Relaxed structures: Pnma Co2Si(001) on R-3c Fe2O3(01-12)

3 cells of Co2Si(001) on 2 of Fe2O3(01-12), with [100] along [2-1-10]; the film is strained by +4.1% and −1.6% in the plane and −0.4% along its normal. The learned potential PET-MAD placed the film on the substrate, for up to three pairs of terminations. DFT then relaxed up to 6 Å on each side of the interface, with the rest of the substrate held and the rest of the film rigid, and the same atoms of each slab alone.

The interface (48 Co, 48 Fe, 72 O and 24 Si atoms), relaxed in r2SCAN+rVV10:
192
Lattice="4.9925 0 0 0 10.7993 0 0 0 48" pbc="T T F"
O 1.752 1.476 6.678
O 0.748 4.176 6.677
O 1.752 6.875 6.678
O 0.748 9.575 6.677
Fe 0.171 0.567 7.098
Fe 2.327 3.267 7.099
Fe 0.171 5.967 7.098
Fe 2.327 8.667 7.099
O 4.027 2.062 7.645
O 3.464 4.761 7.644
O 4.027 7.461 7.645
O 3.464 10.161 7.644
Fe 2.541 0.875 8.451
Fe 4.95 3.574 8.45
Fe 2.541 6.275 8.451
Fe 4.95 8.974 8.45
O 0.787 0.126 8.889
O 1.712 2.824 8.889
O 0.787 5.526 8.889
O 1.712 8.224 8.889
O 3.268 1.038 10.235
O 4.223 3.739 10.234
O 3.268 6.437 10.235
O 4.223 9.138 10.234
Fe 0.003 0.26 10.608
Fe 2.494 2.961 10.609
Fe 0.003 5.66 10.608
Fe 2.494 8.36 10.609
O 0.962 1.763 11.333
O 1.534 4.463 11.333
O 0.962 7.163 11.333
O 1.534 9.863 11.333
Fe 2.496 0.539 12.105
Fe 0 3.239 12.105
Fe 2.496 5.939 12.105
Fe 0 8.639 12.105
O 3.263 2.472 12.456
O 4.225 5.172 12.456
O 3.263 7.872 12.456
O 4.225 10.572 12.456
O 1.729 0.662 13.865
O 0.767 3.362 13.865
O 1.729 6.062 13.865
O 0.767 8.761 13.865
Fe 2.496 2.595 14.216
Fe 0 5.295 14.216
Fe 2.496 7.995 14.216
Fe 0 10.695 14.216
O 4.03 1.371 14.989
O 3.458 4.071 14.989
O 4.03 6.771 14.989
O 3.458 9.471 14.989
Fe 2.496 0.147 15.762
Fe 0 2.847 15.762
Fe 2.496 5.547 15.762
Fe 0 8.247 15.762
O 1.729 2.08 16.113
O 0.767 4.78 16.113
O 1.729 7.48 16.113
O 0.767 10.18 16.113
O 3.263 0.27 17.522
O 4.225 2.97 17.522
O 3.263 5.67 17.522
O 4.225 8.37 17.522
Fe 2.496 2.203 17.872
Fe 0 4.903 17.872
Fe 2.496 7.603 17.872
Fe 0 10.303 17.872
O 0.962 0.98 18.645
O 1.534 3.679 18.645
O 0.962 6.379 18.645
O 1.534 9.079 18.645
Fe 0 2.455 19.418
Fe 2.496 5.155 19.418
Fe 0 7.855 19.418
Fe 2.496 10.555 19.418
O 3.263 1.689 19.769
O 4.225 4.389 19.769
O 3.263 7.088 19.769
O 4.225 9.788 19.769
O 0.767 2.578 21.178
O 1.729 5.278 21.178
O 0.767 7.978 21.178
O 1.729 10.678 21.178
Fe 2.496 1.812 21.529
Fe 0 4.511 21.529
Fe 2.496 7.211 21.529
Fe 0 9.911 21.529
O 4.041 0.599 22.297
O 3.454 3.291 22.288
O 4.016 5.975 22.311
O 3.466 8.688 22.309
Fe 0.016 2.079 23.094
Fe 2.472 4.729 23.066
Fe 4.957 7.459 23.078
Fe 2.51 10.182 23.068
O 1.702 6.695 23.375
O 0.801 9.379 23.425
O 1.733 1.296 23.455
O 0.76 3.981 23.469
O 4.176 2.268 24.8
O 4.191 7.548 24.843
O 3.354 10.335 24.81
O 3.203 4.915 24.883
Fe 2.434 6.793 25.091
Fe 2.59 1.425 25.2
Fe 0.048 9.515 25.173
Fe 4.926 4.023 25.288
O 0.902 5.603 25.893
O 1.152 0.119 25.975
O 1.593 8.245 25.964
O 1.499 2.79 26.138
Fe 2.385 4.389 26.642
Fe 2.565 9.732 26.632
Fe 0.036 7.169 26.728
O 4.274 8.934 27.002
O 4.144 3.994 27.242
O 3.655 0.888 27.259
Fe 0.48 1.344 27.264
O 2.717 6.194 27.596
Co 4.382 5.779 28.505
Co 4.017 10.037 28.548
Co 4.017 2.642 28.58
Si 1.66 6.236 28.916
Si 1.823 2.61 29.129
Si 1.788 9.871 29.078
Co 0.533 0.856 29.737
Co 0.462 8.046 29.673
Co 0.592 4.357 29.864
Co 2.969 8.038 30.094
Co 2.993 0.849 30.241
Co 3.025 4.394 30.211
Si 4.255 2.613 30.946
Si 4.231 6.231 30.863
Si 4.21 9.825 30.891
Co 1.6 6.239 31.228
Co 1.526 9.825 31.298
Co 1.554 2.619 31.36
Co 4.883 4.446 32.135
Co 4.859 8.014 32.093
Co 4.849 0.804 32.155
Si 2.173 0.807 32.494
Si 2.191 4.447 32.455
Si 2.182 8.022 32.455
Co 3.422 2.633 33.236
Co 3.43 6.228 33.231
Co 3.436 9.808 33.199
Co 0.897 2.625 33.698
Co 0.912 6.229 33.653
Co 0.917 9.811 33.67
Si 4.665 0.819 34.448
Si 4.665 4.419 34.448
Si 4.665 8.018 34.448
Co 2.357 0.822 34.741
Co 2.357 4.422 34.741
Co 2.357 8.022 34.741
Co 4.042 2.616 35.643
Co 4.042 6.216 35.643
Co 4.042 9.816 35.643
Si 1.736 2.619 35.936
Si 1.736 6.219 35.936
Si 1.736 9.819 35.936
Co 0.513 0.82 36.675
Co 0.513 4.42 36.675
Co 0.513 8.02 36.675
Co 3.012 0.82 37.135
Co 3.012 4.42 37.135
Co 3.012 8.02 37.135
Si 4.202 2.62 37.922
Si 4.202 6.22 37.922
Si 4.202 9.819 37.922
Co 1.524 2.62 38.212
Co 1.524 6.22 38.212
Co 1.524 9.82 38.212
Co 4.854 0.82 39.053
Co 4.854 4.42 39.053
Co 4.854 8.019 39.053
Si 2.232 0.821 39.319
Si 2.232 4.421 39.319
Si 2.232 8.02 39.319
Co 3.429 2.62 40.209
Co 3.429 6.22 40.209
Co 3.429 9.82 40.209
Co 0.895 2.619 40.583
Co 0.895 6.219 40.583
Co 0.895 9.819 40.583
Si 4.569 0.82 41.324
Si 4.569 4.42 41.324
Si 4.569 8.02 41.324
Co 2.196 0.818 41.497
Co 2.196 4.417 41.497
Co 2.196 8.017 41.497

The strained slab of Pnma Co2Si(001) alone (48 Co and 24 Si atoms), relaxed in r2SCAN+rVV10:
72
Lattice="4.9925 0 0 0 10.7993 0 0 0 25.92" pbc="T T F"
Co 4.066 2.651 6.604
Co 4.066 6.25 6.604
Co 4.066 9.85 6.604
Si 1.681 2.651 6.784
Si 1.681 6.25 6.784
Si 1.681 9.85 6.784
Co 0.425 0.851 7.572
Co 0.425 4.451 7.572
Co 0.425 8.05 7.572
Co 2.869 0.851 7.879
Co 2.87 4.45 7.879
Co 2.87 8.05 7.879
Si 4.104 2.651 8.793
Si 4.104 6.25 8.793
Si 4.104 9.85 8.793
Co 1.479 2.651 9.073
Co 1.479 6.25 9.073
Co 1.479 9.85 9.073
Co 4.816 0.851 9.944
Co 4.816 4.45 9.944
Co 4.816 8.05 9.944
Si 2.142 0.851 10.212
Si 2.142 4.45 10.212
Si 2.142 8.05 10.212
Co 3.348 2.651 11.003
Co 3.348 6.25 11.003
Co 3.348 9.85 11.003
Co 0.856 2.651 11.471
Co 0.856 6.25 11.471
Co 0.856 9.85 11.471
Si 4.605 0.849 12.217
Si 4.605 4.449 12.217
Si 4.605 8.049 12.217
Co 2.297 0.853 12.511
Co 2.297 4.452 12.511
Co 2.297 8.052 12.511
Co 3.982 2.646 13.412
Co 3.982 6.246 13.412
Co 3.982 9.846 13.412
Si 1.676 2.649 13.705
Si 1.676 6.249 13.705
Si 1.676 9.849 13.705
Co 0.453 0.85 14.444
Co 0.453 4.45 14.444
Co 0.453 8.05 14.444
Co 2.952 0.851 14.904
Co 2.952 4.45 14.904
Co 2.952 8.05 14.904
Si 4.142 2.65 15.691
Si 4.142 6.25 15.691
Si 4.142 9.85 15.691
Co 1.464 2.65 15.981
Co 1.464 6.25 15.981
Co 1.464 9.85 15.981
Co 4.794 0.85 16.823
Co 4.794 4.45 16.823
Co 4.794 8.05 16.823
Si 2.172 0.851 17.088
Si 2.172 4.451 17.088
Si 2.172 8.051 17.088
Co 3.369 2.65 17.978
Co 3.369 6.25 17.978
Co 3.369 9.85 17.978
Co 0.835 2.65 18.353
Co 0.835 6.25 18.353
Co 0.835 9.849 18.353
Si 4.509 0.851 19.093
Si 4.509 4.45 19.093
Si 4.509 8.05 19.093
Co 2.136 0.848 19.266
Co 2.136 4.448 19.266
Co 2.136 8.047 19.266
